Relaxed structures from a DFT study of these cases:
- the reaction MoOCl3* + H2 → MoHCl3(OH)* on amorphous SiO2 with 4.1 OH per nm², carrying the product of O-H* + MoOCl4 → O-MoOCl3* + HCl
- the reaction MoOCl3* + H2 → MoHOCl2* + HCl on amorphous SiO2 with 4.1 OH per nm², carrying the product of O-H* + MoOCl4 → O-MoOCl3* + HCl
- H2 adsorbed on amorphous SiO2 with 4.1 OH per nm², carrying the product of O-H* + MoOCl4 → O-MoOCl3* + HCl

They can include metastable forms and reference structures, such as a clean host or a free molecule. Learned potentials proposed many of the starting structures, and made any amorphous part.

A slab (Cl3H13MoO61Si29), relaxed in r2SCAN+rVV10 with the first 34 atoms held:
107
Lattice="12.0481 0 0 -0.1842 12.0409 0 0 0 27.5" pbc="T T F"
H 6.495 8.504 6
H 1.397 2.37 6.221
H 5.891 4.253 6.189
H 11.44 11.547 6.236
O 0.269 11.59 6.618
O 0.771 2.226 6.933
O 8.161 3.645 7.092
H 10.634 4.226 7.212
Si 6.606 3.958 7.436
Si 6.571 8.685 7.449
Si 0.771 0.764 7.654
O 7.192 10.182 7.744
H 2.94 4.14 7.884
Si 9.444 3.98 8.027
O 5.941 2.668 8.148
O 7.549 7.546 8.092
O 5.076 8.57 8.086
O 2.237 0.405 8.21
O 6.488 5.182 8.481
O 9.145 0.083 8.704
O 11.695 0.874 8.784
O 9.067 5.368 8.81
O 3.884 10.753 8.875
O 9.703 2.679 8.951
Si 7.654 6.183 8.968
Si 7.948 10.878 9
Si 3.326 0.06 9.346
Si 10.2 1.178 9.301
Si 4.285 9.267 9.312
O 8.806 9.659 9.647
O 2.968 8.441 9.835
O 6.863 11.426 10.101
O 5.329 9.28 10.562
O 2.308 11.819 10.685
Si 3 4.29 9.332
O 2.99 5.886 9.456
O 4.476 1.164 9.664
Si 5.362 2.521 9.677
O 4.378 3.751 9.986
O 1.798 3.572 10.154
O 7.316 6.444 10.524
Si 2.848 7.017 10.572
O 10.303 1.07 10.905
O 6.503 2.641 10.859
Si 9.227 9.487 11.204
O 1.411 6.79 11.286
O 10.719 9.997 11.461
O 11.728 3.215 11.564
O 4.152 7.011 11.553
Si 1.298 3.291 11.676
O 9.012 7.981 11.716
Si 7.096 11.458 11.704
O 9.032 3.154 11.792
Si 10.442 2.322 11.935
Si 7.659 7.116 11.942
Si 4.952 8.394 11.905
Si 7.596 2.435 12.046
O 7.864 0.852 12.122
O 8.228 10.393 12.096
Si 2.023 0.274 12.15
O 1.976 1.907 12.226
O 0.338 11.795 12.372
O 6.408 8.012 12.487
O 1.676 4.563 12.632
Si 1.157 6.11 12.746
O 5.852 11.182 12.696
O 3.925 9.218 12.835
Si 11.46 10.552 12.787
O 7.963 6.05 13.105
O 11.682 6.158 13.31
O 0.273 9.295 13.304
O 2.77 11.595 13.272
O 10.67 1.776 13.424
O 7.224 2.778 13.622
O 1.948 7.137 13.737
O 10.388 11.166 13.861
Si 3.339 10.229 13.959
Si 5.942 11.163 14.343
Si 1.144 8.422 14.368
Si 10.347 0.616 14.502
H 8.036 10.388 14.541
H 7.707 4.247 14.648
Si 8.2 6.365 14.693
O 6.218 0.65 14.831
O 8.784 0.859 14.891
Si 7.413 1.709 14.879
Si 11.254 6.471 14.878
O 9.7 6.898 14.921
O 2.255 9.468 14.892
O 7.147 10.202 14.866
O 4.569 10.592 14.93
H 7.127 8.305 15.222
O 8.023 4.86 15.339
O 7.119 7.343 15.344
O 0.08 7.764 15.39
O 11.613 5.177 15.747
O 11.304 0.686 15.787
O 7.247 2.539 16.256
H 10.988 4.715 16.323
H 11.132 1.384 16.429
Cl 5.505 4.852 17.106
Cl 9.857 3.19 17.372
Mo 7.547 3.926 17.479
Cl 8.436 5.921 18.156
O 7.239 3.2 18.933
H 2.564 0.381 20.499
H 2.271 0.991 20.801

A slab (Cl3H13MoO61Si29), relaxed in r2SCAN+rVV10 with the first 34 atoms held:
107
Lattice="12.0481 0 0 -0.1842 12.0409 0 0 0 27.5" pbc="T T F"
H 6.495 8.504 6
H 1.397 2.37 6.221
H 5.891 4.253 6.189
H 11.44 11.547 6.236
O 0.269 11.59 6.618
O 0.771 2.226 6.933
O 8.161 3.645 7.092
H 10.634 4.226 7.212
Si 6.606 3.958 7.436
Si 6.571 8.685 7.449
Si 0.771 0.764 7.654
O 7.192 10.182 7.744
H 2.94 4.14 7.884
Si 9.444 3.98 8.027
O 5.941 2.668 8.148
O 7.549 7.546 8.092
O 5.076 8.57 8.086
O 2.237 0.405 8.21
O 6.488 5.182 8.481
O 9.145 0.083 8.704
O 11.695 0.874 8.784
O 9.067 5.368 8.81
O 3.884 10.753 8.875
O 9.703 2.679 8.951
Si 7.654 6.183 8.968
Si 7.948 10.878 9
Si 3.326 0.06 9.346
Si 10.2 1.178 9.301
Si 4.285 9.267 9.312
O 8.806 9.659 9.647
O 2.968 8.441 9.835
O 6.863 11.426 10.101
O 5.329 9.28 10.562
O 2.308 11.819 10.685
Si 3 4.29 9.332
O 2.99 5.886 9.455
O 4.477 1.164 9.664
Si 5.362 2.521 9.677
O 4.378 3.751 9.986
O 1.799 3.571 10.155
O 7.316 6.444 10.524
Si 2.848 7.016 10.571
O 10.303 1.069 10.905
O 6.504 2.641 10.859
Si 9.227 9.488 11.205
O 1.411 6.79 11.283
O 10.718 9.997 11.463
O 11.728 3.215 11.564
O 4.152 7.011 11.553
Si 1.298 3.29 11.676
O 9.011 7.981 11.715
Si 7.095 11.459 11.704
O 9.032 3.154 11.792
Si 10.442 2.322 11.935
Si 7.658 7.116 11.942
Si 4.952 8.394 11.905
Si 7.596 2.435 12.046
O 7.864 0.852 12.123
O 8.227 10.392 12.096
Si 2.023 0.273 12.15
O 1.975 1.907 12.226
O 0.339 11.792 12.373
O 6.408 8.012 12.487
O 1.675 4.563 12.631
Si 1.156 6.11 12.743
O 5.851 11.182 12.696
O 3.924 9.217 12.835
Si 11.459 10.552 12.79
O 7.962 6.05 13.105
O 11.681 6.159 13.304
O 0.268 9.294 13.31
O 2.77 11.594 13.272
O 10.67 1.776 13.424
O 7.222 2.779 13.622
O 1.948 7.137 13.734
O 10.387 11.168 13.863
Si 3.338 10.228 13.959
Si 5.941 11.163 14.342
Si 1.143 8.419 14.369
Si 10.345 0.618 14.504
H 8.035 10.384 14.528
H 7.709 4.249 14.648
Si 8.199 6.367 14.692
O 6.216 0.651 14.83
O 8.783 0.863 14.891
Si 7.411 1.71 14.879
Si 11.251 6.468 14.872
O 9.699 6.902 14.919
O 2.255 9.465 14.892
O 7.148 10.204 14.864
O 4.569 10.59 14.93
H 7.127 8.307 15.222
O 8.023 4.863 15.339
O 7.118 7.345 15.343
O 0.081 7.756 15.391
O 11.601 5.161 15.727
O 11.302 0.691 15.789
O 7.243 2.541 16.255
H 10.984 4.722 16.33
H 11.129 1.39 16.43
Cl 5.491 4.847 17.092
Cl 9.847 3.199 17.381
Mo 7.537 3.93 17.478
Cl 8.414 5.929 18.156
O 7.224 3.206 18.932
H 4.883 4.034 23.093
H 5.59 3.875 23.249

A slab (Cl2H12MoO61Si29), relaxed in r2SCAN+rVV10 with the first 34 atoms held:
105
Lattice="12.0481 0 0 -0.1842 12.0409 0 0 0 27.5" pbc="T T F"
H 6.495 8.504 6
H 1.397 2.37 6.221
H 5.891 4.253 6.189
H 11.44 11.547 6.236
O 0.269 11.59 6.618
O 0.771 2.226 6.933
O 8.161 3.645 7.092
H 10.634 4.226 7.212
Si 6.606 3.958 7.436
Si 6.571 8.685 7.449
Si 0.771 0.764 7.654
O 7.192 10.182 7.744
H 2.94 4.14 7.884
Si 9.444 3.98 8.027
O 5.941 2.668 8.148
O 7.549 7.546 8.092
O 5.076 8.57 8.086
O 2.237 0.405 8.21
O 6.488 5.182 8.481
O 9.145 0.083 8.704
O 11.695 0.874 8.784
O 9.067 5.368 8.81
O 3.884 10.753 8.875
O 9.703 2.679 8.951
Si 7.654 6.183 8.968
Si 7.948 10.878 9
Si 3.326 0.06 9.346
Si 10.2 1.178 9.301
Si 4.285 9.267 9.312
O 8.806 9.659 9.647
O 2.968 8.441 9.835
O 6.863 11.426 10.101
O 5.329 9.28 10.562
O 2.308 11.819 10.685
Si 3 4.291 9.331
O 2.997 5.887 9.449
O 4.476 1.163 9.663
Si 5.361 2.521 9.675
O 4.376 3.749 9.986
O 1.796 3.578 10.155
O 7.316 6.443 10.524
Si 2.852 7.015 10.567
O 10.3 1.07 10.906
O 6.502 2.641 10.856
Si 9.224 9.487 11.207
O 1.412 6.788 11.273
O 10.712 10.002 11.471
O 11.723 3.216 11.559
O 4.153 7.009 11.551
Si 1.293 3.293 11.675
O 9.01 7.98 11.716
Si 7.093 11.459 11.704
O 9.027 3.155 11.791
Si 10.437 2.325 11.933
Si 7.659 7.11 11.945
Si 4.953 8.392 11.905
Si 7.591 2.436 12.044
Si 2.02 0.275 12.149
O 7.861 0.853 12.123
O 8.224 10.392 12.098
O 1.972 1.909 12.223
O 0.335 11.797 12.373
O 6.407 8.006 12.489
O 1.664 4.567 12.632
Si 1.152 6.117 12.734
O 5.849 11.18 12.694
O 3.924 9.216 12.833
Si 11.454 10.559 12.796
O 7.968 6.04 13.104
O 11.673 6.184 13.282
O 0.265 9.302 13.315
O 2.766 11.594 13.27
O 10.665 1.783 13.423
O 7.21 2.781 13.617
O 1.945 7.141 13.726
O 10.388 11.178 13.875
Si 3.337 10.228 13.956
Si 5.939 11.158 14.341
Si 1.143 8.422 14.367
Si 10.336 0.631 14.507
H 8.026 10.36 14.525
H 7.819 4.222 14.674
Si 8.221 6.347 14.692
O 6.206 0.647 14.826
Si 11.239 6.489 14.848
O 8.772 0.874 14.889
Si 7.393 1.713 14.871
O 9.698 6.961 14.901
O 2.256 9.465 14.891
O 7.139 10.195 14.866
O 4.565 10.589 14.929
H 7.092 8.241 15.238
O 8.164 4.84 15.344
O 7.101 7.279 15.35
O 0.086 7.755 15.392
O 11.559 5.147 15.66
O 11.284 0.721 15.798
O 7.261 2.537 16.255
H 11.142 1.447 16.415
H 11 4.787 16.36
H 6.255 4.66 16.902
Mo 7.604 3.855 17.536
Cl 9.938 3.306 17.573
Cl 8.031 5.977 18.236
O 6.872 3.231 18.885

A slab (Cl3H13MoO61Si29), relaxed in r2SCAN+rVV10 with the first 34 atoms held:
107
Lattice="12.0481 0 0 -0.1842 12.0409 0 0 0 27.5" pbc="T T F"
H 6.495 8.504 6
H 1.397 2.37 6.221
H 5.891 4.253 6.189
H 11.44 11.547 6.236
O 0.269 11.59 6.618
O 0.771 2.226 6.933
O 8.161 3.645 7.092
H 10.634 4.226 7.212
Si 6.606 3.958 7.436
Si 6.571 8.685 7.449
Si 0.771 0.764 7.654
O 7.192 10.182 7.744
H 2.94 4.14 7.884
Si 9.444 3.98 8.027
O 5.941 2.668 8.148
O 7.549 7.546 8.092
O 5.076 8.57 8.086
O 2.237 0.405 8.21
O 6.488 5.182 8.481
O 9.145 0.083 8.704
O 11.695 0.874 8.784
O 9.067 5.368 8.81
O 3.884 10.753 8.875
O 9.703 2.679 8.951
Si 7.654 6.183 8.968
Si 7.948 10.878 9
Si 3.326 0.06 9.346
Si 10.2 1.178 9.301
Si 4.285 9.267 9.312
O 8.806 9.659 9.647
O 2.968 8.441 9.835
O 6.863 11.426 10.101
O 5.329 9.28 10.562
O 2.308 11.819 10.685
Si 3 4.29 9.332
O 2.99 5.886 9.455
O 4.477 1.164 9.664
Si 5.362 2.521 9.677
O 4.378 3.751 9.986
O 1.799 3.572 10.155
O 7.316 6.444 10.524
Si 2.848 7.016 10.571
O 10.303 1.07 10.905
O 6.504 2.641 10.859
Si 9.227 9.487 11.205
O 1.411 6.79 11.284
O 10.718 9.997 11.461
O 11.728 3.215 11.564
O 4.152 7.011 11.553
Si 1.298 3.29 11.676
O 9.011 7.981 11.716
Si 7.095 11.459 11.704
O 9.032 3.154 11.793
Si 10.442 2.322 11.935
Si 7.658 7.116 11.942
Si 4.952 8.394 11.905
Si 7.596 2.435 12.046
O 7.865 0.852 12.123
O 8.227 10.393 12.096
Si 2.023 0.273 12.15
O 1.975 1.907 12.226
O 0.339 11.793 12.373
O 6.408 8.012 12.487
O 1.676 4.563 12.631
Si 1.156 6.11 12.744
O 5.851 11.182 12.696
O 3.924 9.217 12.835
Si 11.459 10.552 12.789
O 7.962 6.05 13.105
O 11.681 6.159 13.306
O 0.27 9.294 13.307
O 2.77 11.594 13.272
O 10.67 1.775 13.424
O 7.222 2.778 13.622
O 1.948 7.137 13.735
O 10.387 11.167 13.862
Si 3.339 10.228 13.959
Si 5.942 11.162 14.342
Si 1.143 8.42 14.369
Si 10.346 0.617 14.503
H 8.034 10.381 14.522
H 7.706 4.248 14.648
Si 8.199 6.366 14.693
O 6.217 0.65 14.831
O 8.784 0.862 14.891
Si 7.411 1.709 14.879
Si 11.252 6.469 14.874
O 9.7 6.899 14.92
O 2.255 9.466 14.892
O 7.149 10.203 14.863
O 4.569 10.591 14.93
H 7.128 8.307 15.223
O 8.02 4.862 15.339
O 7.119 7.345 15.343
O 0.08 7.759 15.39
O 11.608 5.169 15.736
O 11.304 0.688 15.788
O 7.244 2.54 16.255
H 10.987 4.717 16.324
H 11.131 1.386 16.43
Cl 5.495 4.845 17.103
Cl 9.853 3.195 17.373
Mo 7.543 3.928 17.479
Cl 8.423 5.926 18.154
O 7.236 3.203 18.934
H 10.356 10.492 21.068
H 9.776 10.748 21.453

A slab (Cl3H13MoO61Si29), relaxed in r2SCAN+rVV10 with the first 34 atoms held:
107
Lattice="12.0481 0 0 -0.1842 12.0409 0 0 0 27.5" pbc="T T F"
H 6.495 8.504 6
H 1.397 2.37 6.221
H 5.891 4.253 6.189
H 11.44 11.547 6.236
O 0.269 11.59 6.618
O 0.771 2.226 6.933
O 8.161 3.645 7.092
H 10.634 4.226 7.212
Si 6.606 3.958 7.436
Si 6.571 8.685 7.449
Si 0.771 0.764 7.654
O 7.192 10.182 7.744
H 2.94 4.14 7.884
Si 9.444 3.98 8.027
O 5.941 2.668 8.148
O 7.549 7.546 8.092
O 5.076 8.57 8.086
O 2.237 0.405 8.21
O 6.488 5.182 8.481
O 9.145 0.083 8.704
O 11.695 0.874 8.784
O 9.067 5.368 8.81
O 3.884 10.753 8.875
O 9.703 2.679 8.951
Si 7.654 6.183 8.968
Si 7.948 10.878 9
Si 3.326 0.06 9.346
Si 10.2 1.178 9.301
Si 4.285 9.267 9.312
O 8.806 9.659 9.647
O 2.968 8.441 9.835
O 6.863 11.426 10.101
O 5.329 9.28 10.562
O 2.308 11.819 10.685
Si 3 4.29 9.332
O 2.99 5.886 9.455
O 4.477 1.164 9.664
Si 5.362 2.521 9.677
O 4.378 3.751 9.986
O 1.799 3.572 10.155
O 7.316 6.444 10.524
Si 2.848 7.016 10.571
O 10.303 1.069 10.905
O 6.503 2.641 10.859
Si 9.227 9.488 11.205
O 1.411 6.789 11.283
O 10.718 9.998 11.463
O 11.728 3.215 11.564
O 4.152 7.011 11.553
Si 1.298 3.29 11.676
O 9.011 7.981 11.715
Si 7.095 11.459 11.704
O 9.032 3.154 11.792
Si 10.442 2.322 11.935
Si 7.658 7.116 11.942
Si 4.952 8.394 11.905
Si 7.596 2.435 12.045
O 7.864 0.852 12.122
O 8.227 10.392 12.096
Si 2.023 0.273 12.15
O 1.975 1.907 12.226
O 0.338 11.793 12.372
O 6.408 8.012 12.487
O 1.675 4.563 12.631
Si 1.156 6.11 12.743
O 5.851 11.182 12.696
O 3.924 9.217 12.835
Si 11.459 10.552 12.789
O 7.962 6.05 13.105
O 11.681 6.159 13.305
O 0.27 9.295 13.308
O 2.769 11.594 13.272
O 10.67 1.776 13.424
O 7.222 2.779 13.621
O 1.947 7.137 13.735
O 10.388 11.168 13.863
Si 3.338 10.228 13.959
Si 5.941 11.163 14.343
Si 1.143 8.42 14.369
Si 10.345 0.618 14.504
H 8.035 10.388 14.535
H 7.705 4.25 14.648
Si 8.199 6.367 14.692
O 6.216 0.651 14.831
O 8.782 0.862 14.89
Si 7.411 1.71 14.879
Si 11.252 6.468 14.873
O 9.699 6.9 14.92
O 2.255 9.465 14.892
O 7.147 10.204 14.865
O 4.569 10.591 14.93
H 7.128 8.309 15.221
O 8.019 4.864 15.34
O 7.119 7.347 15.342
O 0.081 7.757 15.391
O 11.605 5.164 15.73
O 11.301 0.691 15.79
O 7.244 2.541 16.255
H 10.987 4.721 16.328
H 11.127 1.39 16.431
Cl 5.491 4.846 17.096
Cl 9.849 3.199 17.378
Mo 7.538 3.93 17.479
Cl 8.416 5.928 18.156
O 7.228 3.205 18.933
H 3.865 1.815 22.245
H 4.595 1.685 22.254

A slab (Cl3H11MoO61Si29), relaxed in r2SCAN+rVV10 with the first 34 atoms held:
105
Lattice="12.0481 0 0 -0.1842 12.0409 0 0 0 27.5" pbc="T T F"
H 6.495 8.504 6
H 1.397 2.37 6.221
H 5.891 4.253 6.189
H 11.44 11.547 6.236
O 0.269 11.59 6.618
O 0.771 2.226 6.933
O 8.161 3.645 7.092
H 10.634 4.226 7.212
Si 6.606 3.958 7.436
Si 6.571 8.685 7.449
Si 0.771 0.764 7.654
O 7.192 10.182 7.744
H 2.94 4.14 7.884
Si 9.444 3.98 8.027
O 5.941 2.668 8.148
O 7.549 7.546 8.092
O 5.076 8.57 8.086
O 2.237 0.405 8.21
O 6.488 5.182 8.481
O 9.145 0.083 8.704
O 11.695 0.874 8.784
O 9.067 5.368 8.81
O 3.884 10.753 8.875
O 9.703 2.679 8.951
Si 7.654 6.183 8.968
Si 7.948 10.878 9
Si 3.326 0.06 9.346
Si 10.2 1.178 9.301
Si 4.285 9.267 9.312
O 8.806 9.659 9.647
O 2.968 8.441 9.835
O 6.863 11.426 10.101
O 5.329 9.28 10.562
O 2.308 11.819 10.685
Si 3 4.29 9.332
O 2.99 5.886 9.455
O 4.477 1.164 9.664
Si 5.362 2.521 9.677
O 4.378 3.751 9.986
O 1.799 3.572 10.155
O 7.316 6.444 10.524
Si 2.848 7.016 10.571
O 10.303 1.069 10.905
O 6.504 2.641 10.859
Si 9.227 9.487 11.205
O 1.411 6.79 11.283
O 10.718 9.997 11.463
O 11.728 3.215 11.564
O 4.152 7.011 11.553
Si 1.298 3.29 11.676
O 9.011 7.981 11.716
Si 7.095 11.459 11.704
O 9.032 3.154 11.793
Si 10.442 2.322 11.935
Si 7.658 7.116 11.942
Si 4.952 8.394 11.905
Si 7.596 2.435 12.046
O 7.865 0.852 12.122
O 8.227 10.392 12.096
Si 2.023 0.273 12.15
O 1.975 1.907 12.226
O 0.339 11.793 12.373
O 6.408 8.012 12.487
O 1.675 4.563 12.631
Si 1.156 6.11 12.743
O 5.851 11.183 12.696
O 3.924 9.217 12.835
Si 11.459 10.552 12.79
O 7.962 6.05 13.105
O 11.681 6.159 13.305
O 0.269 9.294 13.309
O 2.769 11.594 13.272
O 10.67 1.776 13.424
O 7.222 2.779 13.622
O 1.948 7.137 13.734
O 10.387 11.168 13.863
Si 3.338 10.228 13.959
Si 5.941 11.163 14.342
Si 1.143 8.42 14.369
Si 10.345 0.618 14.504
H 8.034 10.384 14.527
H 7.709 4.249 14.648
Si 8.199 6.367 14.692
O 6.216 0.651 14.831
O 8.783 0.863 14.891
Si 7.411 1.71 14.879
Si 11.251 6.468 14.873
O 9.699 6.903 14.918
O 2.255 9.466 14.892
O 7.148 10.204 14.864
O 4.569 10.591 14.93
H 7.127 8.307 15.222
O 8.023 4.863 15.339
O 7.118 7.345 15.343
O 0.081 7.757 15.391
O 11.602 5.164 15.73
O 11.302 0.691 15.789
O 7.244 2.542 16.255
H 10.983 4.721 16.328
H 11.128 1.389 16.431
Cl 5.493 4.847 17.094
Cl 9.849 3.198 17.38
Mo 7.539 3.93 17.479
Cl 8.417 5.929 18.155
O 7.227 3.206 18.933
